Relaxed surfaces of AsY3Te2 (I4/mmm)

Miller indices refer to the conventional cell with roughly a = 4.3 Å, c = 18.5 Å. A slab's termination, or an adsorbate's site, needn't be the most stable one. Unless it was free, the lattice is the bulk crystal's, which may come from another functional.

A (001) slab (2 As, 4 Te and 6 Y atoms), relaxed in r2SCAN:
12
Lattice="4.2543 0 0 0 4.2543 0 0 0 30.9103" pbc="T T F"
Te 0 0 7.551
Y 2.127 2.127 8.154
Y 0 0 10.802
As 2.127 2.127 10.865
Y 2.127 2.127 13.607
Te 0 0 14.005
Te 2.127 2.127 16.905
Y 0 0 17.303
As 0 0 20.045
Y 2.127 2.127 20.108
Y 0 0 22.756
Te 2.127 2.127 23.36

A (110) slab (5 As, 10 Te and 15 Y atoms), relaxed in r2SCAN:
30
Lattice="6.0165 0 0 -3.0083 9.2425 0 0 0 27.333" pbc="T T F"
Te 3.008 3.112 7.34
Te 0 6.13 7.34
As 0 0 7.666
Y 0 2.772 7.782
Y 3.008 6.471 7.782
Y 3.008 0 7.969
Y 3.008 2.778 10.519
Y 0 6.465 10.519
Y 0 0 10.668
Te 0 3.196 10.688
Te 3.008 6.047 10.688
As 3.008 0 10.766
As 0 0 13.667
Y 3.008 0 13.667
Y 0 2.763 13.667
Te 3.008 3.182 13.667
Te 0 6.061 13.667
Y 3.008 6.48 13.667
As 3.008 0 16.567
Te 0 3.196 16.645
Te 3.008 6.047 16.645
Y 0 0 16.665
Y 3.008 2.778 16.814
Y 0 6.465 16.814
Y 3.008 0 19.364
Y 0 2.772 19.551
Y 3.008 6.471 19.551
As 0 0 19.667
Te 3.008 3.112 19.993
Te 0 6.13 19.993

A (114) slab (5 As, 10 Te and 15 Y atoms), relaxed in r2SCAN:
30
Lattice="6.0165 0 0 3.0083 11.0283 0 0 0 28.8585" pbc="T T F"
Te 6.017 5.497 7.498
Y 3.008 5.654 8.107
As 3.008 7.901 9.535
Y 6.017 7.67 9.764
Te 3.008 3.473 10.055
Y 6.017 4.055 10.299
Te 6.017 10.495 10.969
Y 3.008 10.054 11.196
Y 3.008 6.114 11.952
As 6.017 6.123 12.078
Te 6.017 1.882 12.551
Y 3.008 2.212 12.8
Y 6.017 8.508 13.471
Te 3.008 8.69 13.787
As 3.008 4.464 14.429
Y 6.017 4.464 14.429
Te 3.008 0.237 15.071
Y 6.017 0.419 15.387
Y 3.008 6.715 16.059
Te 6.017 7.045 16.307
As 6.017 2.805 16.78
Y 3.008 2.813 16.906
Y 6.017 9.901 17.662
Te 3.008 9.46 17.89
Y 6.017 4.872 18.559
Te 3.008 5.454 18.803
Y 6.017 1.257 19.095
As 3.008 1.026 19.323
Y 3.008 3.273 20.752
Te 6.017 3.43 21.361

A (112) slab (5 As, 10 Te and 15 Y atoms), relaxed in r2SCAN:
30
Lattice="6.0165 0 0 0 9.7198 0 0 0 28.713" pbc="T T F"
Te 0 6.11 7.388
Y 3.008 6.394 7.907
As 3.008 8.927 8.716
Y 0 8.779 8.992
Te 0 2.145 9.373
Y 3.008 1.731 9.712
Te 3.008 4.863 10.429
Y 0 5.269 10.452
Y 3.008 7.868 11.519
As 0 7.834 11.615
Y 0 0.835 12.288
Te 3.008 1.142 12.589
Te 0 3.914 13.319
Y 3.008 4.336 13.414
Y 0 6.927 14.357
As 3.008 6.927 14.357
Y 3.008 9.517 15.299
Te 0 0.22 15.394
Te 3.008 2.992 16.124
Y 0 3.298 16.425
As 0 6.02 17.098
Y 3.008 5.985 17.194
Y 0 8.585 18.261
Te 3.008 8.99 18.284
Y 3.008 2.403 19.001
Te 0 1.988 19.34
Y 0 5.074 19.721
As 3.008 4.926 19.997
Y 3.008 7.459 20.806
Te 0 7.744 21.325

A (116) slab (5 As, 10 Te and 15 Y atoms), relaxed in r2SCAN with the first 16 atoms held:
30
Lattice="6.0165 0 0 0 12.9178 0 0 0 28.3581" pbc="T T F"
Te 0 0.132 11.955
As 0 4.511 12.027
Y 3.008 4.511 12.027
Te 0 8.891 12.099
Y 3.008 0.44 12.256
Y 0 6.481 13.95
Te 3.008 10.948 14.107
Y 0 2.41 14.179
As 3.008 2.41 14.179
Te 3.008 6.789 14.251
Y 0 11.256 14.408
Y 3.008 4.379 16.102
As 0 0.308 16.331
Y 3.008 0.308 16.331
Te 0 8.846 16.259
Te 0 4.688 16.403
Te 0 4.59 7.588
Y 3.008 4.652 8.217
Te 3.008 2.114 9.728
As 3.008 6.71 9.932
Y 0 2.63 10.079
Y 0 6.464 10.104
Y 3.008 8.549 11.952
Y 3.008 9.188 16.406
Y 0 2.189 18.279
Y 0 11.273 18.254
As 3.008 11.027 18.426
Te 3.008 2.706 18.63
Y 3.008 0.168 20.141
Te 0 0.23 20.77

A (118) slab (6 As, 12 Te and 18 Y atoms), relaxed in r2SCAN with the first 20 atoms held:
36
Lattice="6.0165 0 0 3.0083 15.1729 0 0 0 29.5123" pbc="T T F"
Y 3.008 3.244 12.007
As 6.017 3.244 12.007
Y 3.008 7.307 12.358
Te 6.017 7.57 12.7
Te 6.017 11.706 13.147
Y 3.008 11.969 13.489
As 3.008 0.859 13.84
Y 6.017 0.859 13.84
Y 6.017 4.921 14.191
Te 3.008 5.184 14.532
Te 3.008 9.321 14.98
Y 6.017 9.583 15.322
As 3.008 13.646 15.672
Y 6.017 13.646 15.672
Y 3.008 2.536 16.023
Te 6.017 2.798 16.365
Te 6.017 6.935 16.812
Y 3.008 7.197 17.154
Y 3.008 11.26 17.505
As 6.017 11.26 17.505
Te 6.017 3.93 7.596
Y 3.008 3.894 8.214
Te 3.008 1.211 9.427
Y 6.017 1.672 9.798
As 3.008 5.704 10.183
Y 6.017 5.433 10.362
Te 3.008 14.052 11.218
Y 6.017 14.39 11.706
Y 6.017 0.114 17.806
Te 3.008 0.453 18.294
Y 6.017 9.072 19.151
As 3.008 8.8 19.33
Y 6.017 12.832 19.714
Te 3.008 13.293 20.086
Y 3.008 10.611 21.299
Te 6.017 10.574 21.916
